Relaxed point defects in Na2ZnI4 (Pnma)

Each is one defect in a periodic cell, named by the atoms that it adds and removes. Nearby atoms may have rearranged, and its site needn't be the most stable one. Unless it was free, the lattice is the bulk crystal's, which may come from another functional.

One Zn vacancy (I48Na24Zn11), relaxed in r2SCAN+rVV10:
83
Lattice="0 -9.0446 -7.2697 -15.4146 -9.0446 -14.5395 0 0 -21.8092" pbc="T T T"
I -14.383 -15.805 -38.234
I -8.807 -11.431 -34.699
I -13.002 -9.184 -34.555
I -12.865 -13.35 -34.522
Zn -14.154 -11.294 -33.471
Na -11.864 -6.965 -32.772
Na -11.97 -15.783 -32.678
Na -7.911 -9.112 -32.749
Na -7.698 -13.488 -32.576
I -10.439 -8.993 -31.101
I -14.427 -15.821 -30.879
I -14.171 -11.334 -30.895
I -6.316 -11.183 -30.911
I -10.341 -13.715 -30.828
I -7.69 -6.586 -29.443
Na -11.385 -11.16 -29.257
Na -0.068 -9.053 -29.096
Na -4.161 -6.739 -29.091
Zn -6.392 -11.207 -28.319
I -8.83 -11.194 -27.357
I -12.87 -13.325 -27.278
I -5.124 -9.152 -27.267
I -1.432 -6.771 -27.287
I -12.881 -9.161 -27.224
I -5.081 -4.356 -27.204
I -9.235 -6.639 -26.987
Zn -14.077 -11.257 -26.191
Na -11.83 -15.761 -25.57
Na -7.776 -13.488 -25.496
Na -7.736 -8.941 -25.453
Zn -1.407 -6.744 -24.701
I -14.323 -15.838 -23.699
I -6.387 -11.207 -23.698
I -10.342 -13.677 -23.644
I -14.055 -11.29 -23.595
I -10.325 -8.836 -23.597
I -2.623 -8.822 -23.631
I -2.599 -4.644 -23.649
I -6.647 -6.746 -23.483
Zn -9.106 -6.751 -22.545
Na -11.37 -11.265 -21.885
Na -15.332 -13.6 -21.761
Na -0.023 -9.036 -21.822
Na -0.038 -4.516 -21.804
Na -4.081 -6.701 -21.715
Zn -6.349 -11.155 -21.122
I -8.787 -11.248 -20.096
I -12.873 -9.199 -19.972
I -5.157 -9.119 -19.981
I -9.123 -6.767 -19.953
I -1.392 -6.775 -19.998
I -5.186 -4.275 -20.019
I -1.165 -2.277 -19.955
I -12.758 -13.383 -19.885
Zn -14.052 -11.297 -18.916
Na -7.717 -9.022 -18.144
Na -3.665 -2.217 -18.094
Zn -1.415 -6.776 -17.414
I -6.406 -11.454 -16.447
I -2.627 -8.875 -16.377
I -10.326 -8.825 -16.359
I -2.647 -4.694 -16.396
I -14.002 -11.322 -16.327
I -6.684 -6.712 -16.304
Zn -9.125 -6.709 -15.333
Na -11.409 -11.139 -14.528
Na -0.073 -9.067 -14.506
Na -4.13 -6.797 -14.497
Na -0.099 -4.496 -14.494
Zn -6.359 -11.444 -13.847
I -5.188 -9.3 -12.895
I -5.031 -4.194 -12.933
I -9.196 -6.76 -12.742
I -1.458 -6.777 -12.716
I -1.112 -2.212 -12.627
Na -7.599 -4.546 -11.204
Na -3.663 -2.252 -10.83
Zn -1.355 -6.745 -10.127
I -5.963 -6.806 -9.96
I -2.536 -8.871 -9.11
I -2.488 -4.624 -9.066
I -1.068 -2.307 -5.36
Na -3.65 -2.19 -3.581
